Relaxed structures from a DFT study of Ag at the Σ9 (221)[1-10] symmetric tilt grain boundary in fcc Cu

They can include metastable forms and reference structures, such as a clean host or a free molecule. Learned potentials proposed many of the starting structures, and made any amorphous part.

A bicrystal and its third vector (Cu160), relaxed in r2SCAN:
160
Lattice="5.0567 7.5851 0 -5.0567 7.5851 0 0 0 24.3438" pbc="T T T"
Cu 0 0.871 0.545
Cu -2.528 8.456 0.545
Cu 0 8.456 0.545
Cu 2.528 8.456 0.545
Cu -1.264 2.919 1.049
Cu 1.264 2.919 1.049
Cu -1.264 10.504 1.049
Cu 1.264 10.504 1.049
Cu -2.528 5.09 1.558
Cu 0 5.09 1.558
Cu 2.528 5.09 1.558
Cu 0 12.675 1.558
Cu -3.793 7.145 2.217
Cu -1.264 7.145 2.217
Cu 1.264 7.145 2.217
Cu 3.793 7.145 2.217
Cu 0 1.677 2.86
Cu -2.528 9.262 2.86
Cu 0 9.262 2.86
Cu 2.528 9.262 2.86
Cu -1.264 3.811 3.385
Cu 1.264 3.811 3.385
Cu -1.264 11.396 3.385
Cu 1.264 11.396 3.385
Cu -2.528 5.903 3.989
Cu 0 5.903 3.989
Cu 2.528 5.903 3.989
Cu 0 13.488 3.989
Cu -3.793 7.994 4.62
Cu -1.264 7.994 4.62
Cu 1.264 7.994 4.62
Cu 3.793 7.994 4.62
Cu 0 2.537 5.192
Cu -2.528 10.122 5.192
Cu 0 10.122 5.192
Cu 2.528 10.122 5.192
Cu -1.264 4.645 5.773
Cu 1.264 4.645 5.773
Cu -1.264 12.231 5.773
Cu 1.264 12.231 5.773
Cu -2.528 6.732 6.399
Cu 0 6.732 6.399
Cu 2.528 6.732 6.399
Cu 0 14.317 6.399
Cu -3.793 8.841 6.98
Cu -1.264 8.841 6.98
Cu 1.264 8.841 6.98
Cu 3.793 8.841 6.98
Cu 0 3.384 7.551
Cu -2.528 10.969 7.551
Cu 0 10.969 7.551
Cu 2.528 10.969 7.551
Cu -1.264 5.475 8.183
Cu 1.264 5.475 8.183
Cu -1.264 13.06 8.183
Cu 1.264 13.06 8.183
Cu -2.528 7.567 8.786
Cu 0 7.567 8.786
Cu 2.528 7.567 8.786
Cu 0 15.152 8.786
Cu -1.264 2.115 9.312
Cu 1.264 2.115 9.312
Cu -1.264 9.7 9.312
Cu 1.264 9.7 9.312
Cu -2.528 4.233 9.954
Cu 0 4.233 9.954
Cu 2.528 4.233 9.954
Cu 0 11.818 9.954
Cu -3.793 6.287 10.614
Cu -1.264 6.287 10.614
Cu 1.264 6.287 10.614
Cu 3.793 6.287 10.614
Cu 0 0.874 11.123
Cu -2.528 8.459 11.123
Cu 0 8.459 11.123
Cu 2.528 8.459 11.123
Cu -1.264 2.922 11.627
Cu 1.264 2.922 11.627
Cu -1.264 10.507 11.627
Cu 1.264 10.507 11.627
Cu -2.528 6.714 12.717
Cu 0 6.714 12.717
Cu 2.528 6.714 12.717
Cu 0 14.299 12.717
Cu -1.264 4.666 13.221
Cu 1.264 4.666 13.221
Cu -1.264 12.251 13.221
Cu 1.264 12.251 13.221
Cu 0 2.495 13.73
Cu -2.528 10.08 13.73
Cu 0 10.08 13.73
Cu 2.528 10.08 13.73
Cu -3.793 8.025 14.389
Cu -1.264 8.025 14.389
Cu 1.264 8.025 14.389
Cu 3.793 8.025 14.389
Cu -2.528 5.908 15.032
Cu 0 5.908 15.032
Cu 2.528 5.908 15.032
Cu 0 13.493 15.032
Cu -1.264 3.774 15.557
Cu 1.264 3.774 15.557
Cu -1.264 11.359 15.557
Cu 1.264 11.359 15.557
Cu 0 1.682 16.16
Cu -2.528 9.267 16.16
Cu 0 9.267 16.16
Cu 2.528 9.267 16.16
Cu -3.793 7.176 16.792
Cu -1.264 7.176 16.792
Cu 1.264 7.176 16.792
Cu 3.793 7.176 16.792
Cu -2.528 5.048 17.364
Cu 0 5.048 17.364
Cu 2.528 5.048 17.364
Cu 0 12.633 17.364
Cu -1.264 2.94 17.945
Cu 1.264 2.94 17.945
Cu -1.264 10.525 17.945
Cu 1.264 10.525 17.945
Cu 0 0.853 18.571
Cu -2.528 8.438 18.571
Cu 0 8.438 18.571
Cu 2.528 8.438 18.571
Cu -3.793 6.329 19.152
Cu -1.264 6.329 19.152
Cu 1.264 6.329 19.152
Cu 3.793 6.329 19.152
Cu -2.528 4.201 19.723
Cu 0 4.201 19.723
Cu 2.528 4.201 19.723
Cu 0 11.787 19.723
Cu -1.264 2.11 20.355
Cu 1.264 2.11 20.355
Cu -1.264 9.695 20.355
Cu 1.264 9.695 20.355
Cu 0 0.018 20.958
Cu -2.528 7.603 20.958
Cu 0 7.603 20.958
Cu 2.528 7.603 20.958
Cu -1.264 5.47 21.484
Cu 1.264 5.47 21.484
Cu -1.264 13.055 21.484
Cu 1.264 13.055 21.484
Cu 0 3.352 22.126
Cu -2.528 10.938 22.126
Cu 0 10.938 22.126
Cu 2.528 10.938 22.126
Cu -3.793 8.883 22.785
Cu -1.264 8.883 22.785
Cu 1.264 8.883 22.785
Cu 3.793 8.883 22.785
Cu -2.528 6.712 23.295
Cu 0 6.712 23.295
Cu 2.528 6.712 23.295
Cu 0 14.297 23.295
Cu -1.264 4.663 23.799
Cu 1.264 4.663 23.799
Cu -1.264 12.249 23.799
Cu 1.264 12.249 23.799

A bicrystal and its third vector (Cu80), relaxed in r2SCAN:
80
Lattice="5.0567 0 0 2.5284 7.5851 0 0 0 24.3439" pbc="T T T"
Cu 2.528 0.871 0.545
Cu 5.057 0.871 0.545
Cu 1.264 2.919 1.049
Cu 3.793 2.919 1.049
Cu 2.528 5.09 1.558
Cu 5.057 5.09 1.558
Cu 3.793 7.145 2.217
Cu 6.321 7.145 2.217
Cu 2.528 1.677 2.86
Cu 5.057 1.677 2.86
Cu 3.793 3.811 3.385
Cu 6.321 3.811 3.385
Cu 2.528 5.903 3.989
Cu 5.057 5.903 3.989
Cu 1.264 0.409 4.62
Cu 3.793 0.409 4.62
Cu 2.528 2.537 5.192
Cu 5.057 2.537 5.192
Cu 3.793 4.645 5.773
Cu 6.321 4.645 5.773
Cu 2.528 6.732 6.399
Cu 5.057 6.732 6.399
Cu 1.264 1.256 6.98
Cu 3.793 1.256 6.98
Cu 2.528 3.384 7.552
Cu 5.057 3.384 7.552
Cu 3.793 5.475 8.183
Cu 6.321 5.475 8.183
Cu 2.528 7.567 8.786
Cu 5.057 7.567 8.786
Cu 1.264 2.115 9.312
Cu 3.793 2.115 9.312
Cu 2.528 4.233 9.955
Cu 5.057 4.233 9.955
Cu 3.793 6.288 10.614
Cu 6.321 6.288 10.614
Cu 2.528 0.874 11.123
Cu 5.057 0.874 11.123
Cu 1.264 2.922 11.627
Cu 3.793 2.922 11.627
Cu 2.528 6.714 12.717
Cu 5.057 6.714 12.717
Cu 3.793 4.666 13.221
Cu 6.321 4.666 13.221
Cu 2.528 2.495 13.73
Cu 5.057 2.495 13.73
Cu 1.264 0.44 14.389
Cu 3.793 0.44 14.389
Cu 2.528 5.908 15.032
Cu 5.057 5.908 15.032
Cu 1.264 3.774 15.557
Cu 3.793 3.774 15.557
Cu 2.528 1.682 16.161
Cu 5.057 1.682 16.161
Cu 3.793 7.176 16.792
Cu 6.321 7.176 16.792
Cu 2.528 5.048 17.364
Cu 5.057 5.048 17.364
Cu 1.264 2.94 17.945
Cu 3.793 2.94 17.945
Cu 2.528 0.853 18.571
Cu 5.057 0.853 18.571
Cu 3.793 6.329 19.152
Cu 6.321 6.329 19.152
Cu 2.528 4.201 19.723
Cu 5.057 4.201 19.723
Cu 1.264 2.11 20.355
Cu 3.793 2.11 20.355
Cu 2.528 0.018 20.958
Cu 5.057 0.018 20.958
Cu 3.793 5.47 21.484
Cu 6.321 5.47 21.484
Cu 2.528 3.352 22.127
Cu 5.057 3.352 22.127
Cu 1.264 1.297 22.786
Cu 3.793 1.297 22.786
Cu 2.528 6.711 23.295
Cu 5.057 6.711 23.295
Cu 3.793 4.663 23.799
Cu 6.321 4.663 23.799

A bicrystal and its third vector (Cu40), relaxed in r2SCAN:
{"group": "Pnma", "cell": {"a": 24.346, "b": 2.528, "c": 7.585}, "sites": [["Cu", "4c", 0.0129, 0.75, 0.6376], ["Cu", "4c", 0.0367, 0.25, 0.9157], ["Cu", "4c", 0.0602, 0.75, 0.1963], ["Cu", "4c", 0.0861, 0.25, 0.472], ["Cu", "4c", 0.1109, 0.75, 0.7479], ["Cu", "4c", 0.1325, 0.25, 0.0293], ["Cu", "4c", 0.159, 0.75, 0.3085], ["Cu", "4c", 0.186, 0.25, 0.5793], ["Cu", "4c", 0.2069, 0.75, 0.8657], ["Cu", "4c", 0.2276, 0.25, 0.1357]]}
